Relaxed crystal structures

Mg2HfZr2 (R-3m), relaxed in r2SCAN:
{"group": "R-3m", "cell": {"a": 3.197, "c": 38.994}, "sites": [["Hf", "3a", 0, 0, 0], ["Mg", "6c", 0, 0, 0.2001], ["Zr", "6c", 0, 0, 0.3981]]}

Hf2Zr3Ti (P-6m2), relaxed in r2SCAN:
{"group": "P-6m2", "cell": {"a": 3.188, "c": 15.058}, "sites": [["Ti", "1a", 0, 0, 0], ["Zr", "2h", "1/3", "2/3", 0.1586], ["Hf", "2g", 0, 0, 0.3298], ["Zr", "1d", "1/3", "2/3", 0.5]]}

YHfZr2N4 (R3m), relaxed in r2SCAN:
{"group": "R3m", "cell": {"a": 3.271, "c": 32.259}, "sites": [["Y", "3a", 0, 0, 0], ["Hf", "3a", 0, 0, 0.2478], ["Zr", "3a", 0, 0, 0.5], ["Zr", "3a", 0, 0, 0.7522], ["N", "3a", 0, 0, 0.126], ["N", "3a", 0, 0, 0.3789], ["N", "3a", 0, 0, 0.6194], ["N", "3a", 0, 0, 0.8757]]}

Li2HfZr3N6 (C2/m), relaxed in r2SCAN:
{"group": "C2/m", "cell": {"a": 5.593, "b": 9.65, "c": 5.498, "beta": 109.9}, "sites": [["Hf", "2a", 0, 0, 0], ["Zr", "2d", 0, 0.5, 0.5], ["Li", "4g", 0, 0.3392, 0], ["Zr", "4h", 0, 0.1691, 0.5], ["N", "4i", 0.2277, 0, 0.7401], ["N", "8j", 0.2466, 0.1576, 0.2675]]}
